Relaxed structures: Fm-3m Pt(111) on R-3m BaTiF6(11-20)

9 cells of Pt(111) on 2 of BaTiF6(11-20), with [1-21] along [1-10-1]; the film is strained by +1.6% and −0.7% in the plane and −0.4% along its normal. The learned potential PET-MAD placed the film on the substrate, for up to three pairs of terminations. DFT then relaxed up to 6 Å on each side of the interface, with the rest of the substrate held and the rest of the film rigid, and the same atoms of each slab alone.

The interface (Ba10F60Pt54Ti10), relaxed in r2SCAN+rVV10:
134
Lattice="4.8692 0 0 2.1822 12.5015 0 0 0 44.8" pbc="T T F"
F 0.609 2.34 6.913
F 2.914 3.907 6.905
F 4.134 8.591 6.913
F 6.44 10.158 6.905
F 2.629 1.442 8.112
Ti 1.765 3.125 8.1
F 0.899 4.808 8.118
F 6.155 7.693 8.112
Ti 5.291 9.376 8.1
F 4.425 11.058 8.118
Ba 0.002 0.001 8.316
Ba 3.528 6.252 8.316
F 0.617 2.492 9.481
F 2.919 3.761 9.475
F 4.143 8.743 9.481
F 6.445 10.012 9.475
F 3.629 0.617 10.618
F 4.763 5.633 10.621
F 2.286 6.868 10.618
F 3.419 11.883 10.621
Ti 2.435 0 11.909
F 1.689 1.719 11.909
Ba 4.197 3.125 11.909
F 1.836 4.532 11.909
Ti 1.091 6.251 11.909
F 5.215 7.97 11.909
Ba 2.854 9.376 11.909
F 5.362 10.783 11.909
F 3.641 0.618 13.202
F 4.754 5.633 13.202
F 2.297 6.869 13.202
F 3.411 11.883 13.202
F 0.557 2.507 14.288
F 2.969 3.744 14.288
F 4.082 8.758 14.288
F 6.495 9.994 14.288
Ba 0 0 15.581
F 2.508 1.406 15.581
Ti 1.763 3.125 15.581
F 1.017 4.844 15.581
Ba 3.526 6.251 15.581
F 6.034 7.657 15.581
Ti 5.289 9.376 15.581
F 4.543 11.095 15.581
F 0.557 2.507 16.875
F 2.969 3.744 16.875
F 4.082 8.758 16.875
F 6.495 9.994 16.875
F 3.641 0.618 17.961
F 4.754 5.633 17.961
F 2.297 6.869 17.961
F 3.411 11.883 17.961
Ti 2.433 0.003 19.244
F 1.693 1.713 19.224
Ti 5.959 6.253 19.244
F 5.221 7.967 19.244
F 5.357 10.794 19.231
Ba 4.193 3.127 19.266
F 1.829 4.54 19.253
Ba 2.857 9.378 19.262
F 4.752 5.648 20.541
F 2.29 6.864 20.545
F 3.618 0.62 20.561
F 3.425 11.891 20.557
F 0.624 2.469 21.581
F 2.943 3.746 21.641
F 4.111 8.755 21.633
F 6.434 10.032 21.584
Ba 4.867 0.007 22.922
Ti 1.732 3.134 22.945
F 0.926 4.835 22.942
Ba 3.523 6.253 22.906
Ti 5.314 9.375 22.938
F 6.121 7.676 22.954
F 4.5 11.071 23.05
F 2.546 1.438 23.067
F 0.458 2.467 24.114
F 6.58 10.05 24.116
F 2.889 3.881 24.189
F 4.147 8.637 24.182
Pt 4.827 0.04 26.643
Pt 4.703 5.61 26.645
Pt 2.249 6.985 26.64
Pt 2.38 1.407 26.674
Pt 4.765 2.813 26.685
Pt 2.284 4.229 26.683
Pt 4.657 8.372 26.674
Pt 2.178 9.776 26.676
Pt 4.579 11.171 26.668
Pt 3.963 1.373 28.942
Pt 1.52 2.76 28.937
Pt 3.929 4.148 28.934
Pt 1.448 5.536 28.932
Pt 3.833 6.93 28.928
Pt 6.233 8.322 28.924
Pt 3.772 9.713 28.933
Pt 6.18 11.101 28.941
Pt 3.719 12.488 28.946
Pt 5.458 6.886 31.146
Pt 0.701 1.34 31.161
Pt 3.107 2.727 31.169
Pt 5.519 4.111 31.165
Pt 3.062 5.497 31.153
Pt 2.975 8.276 31.152
Pt 5.377 9.664 31.163
Pt 2.925 11.056 31.163
Pt 5.344 12.449 31.162
Pt 2.305 1.31 33.376
Pt 4.711 2.699 33.376
Pt 2.248 4.088 33.376
Pt 4.655 5.477 33.376
Pt 2.192 6.866 33.376
Pt 4.599 8.255 33.376
Pt 2.136 9.644 33.376
Pt 4.543 11.033 33.376
Pt 6.949 12.422 33.376
Pt 3.924 1.302 35.612
Pt 1.461 2.691 35.612
Pt 3.868 4.08 35.612
Pt 1.405 5.469 35.612
Pt 3.812 6.858 35.612
Pt 6.218 8.248 35.612
Pt 3.755 9.637 35.612
Pt 6.162 11.026 35.612
Pt 3.699 12.415 35.612
Pt 0.672 1.299 37.889
Pt 3.079 2.688 37.889
Pt 5.485 4.077 37.889
Pt 3.023 5.466 37.889
Pt 5.429 6.855 37.889
Pt 2.966 8.244 37.889
Pt 5.373 9.633 37.889
Pt 2.91 11.022 37.889
Pt 5.317 12.411 37.889

The strained slab of Fm-3m Pt(111) alone (Pt54), relaxed in r2SCAN+rVV10:
54
Lattice="4.8692 0 0 2.1822 12.5015 0 0 0 25.6" pbc="T T F"
Pt 2.288 1.308 7.204
Pt 4.695 2.697 7.204
Pt 2.232 4.086 7.204
Pt 4.638 5.475 7.204
Pt 2.176 6.864 7.204
Pt 4.583 8.253 7.204
Pt 2.119 9.642 7.204
Pt 4.526 11.031 7.204
Pt 6.933 12.42 7.204
Pt 3.894 1.276 9.472
Pt 1.432 2.665 9.473
Pt 3.838 4.054 9.473
Pt 1.375 5.443 9.473
Pt 3.781 6.832 9.473
Pt 6.188 8.221 9.473
Pt 3.726 9.61 9.472
Pt 6.132 10.999 9.473
Pt 3.669 12.388 9.473
Pt 0.639 1.25 11.699
Pt 3.046 2.639 11.699
Pt 5.453 4.028 11.699
Pt 2.99 5.417 11.699
Pt 5.396 6.806 11.699
Pt 2.933 8.196 11.699
Pt 5.34 9.585 11.699
Pt 2.877 10.973 11.699
Pt 5.284 12.363 11.699
Pt 2.25 1.23 13.918
Pt 4.656 2.619 13.918
Pt 2.194 4.008 13.918
Pt 4.6 5.397 13.918
Pt 2.138 6.786 13.918
Pt 4.544 8.175 13.918
Pt 2.082 9.565 13.918
Pt 4.488 10.954 13.918
Pt 6.895 12.343 13.918
Pt 3.869 1.223 16.155
Pt 1.406 2.612 16.155
Pt 3.813 4.001 16.155
Pt 1.35 5.39 16.155
Pt 3.757 6.779 16.155
Pt 6.163 8.168 16.155
Pt 3.701 9.557 16.155
Pt 6.107 10.946 16.155
Pt 3.645 12.335 16.155
Pt 0.617 1.219 18.432
Pt 3.024 2.608 18.432
Pt 5.43 3.997 18.432
Pt 2.968 5.386 18.432
Pt 5.374 6.776 18.432
Pt 2.912 8.165 18.432
Pt 5.318 9.554 18.432
Pt 2.856 10.943 18.432
Pt 5.262 12.332 18.432
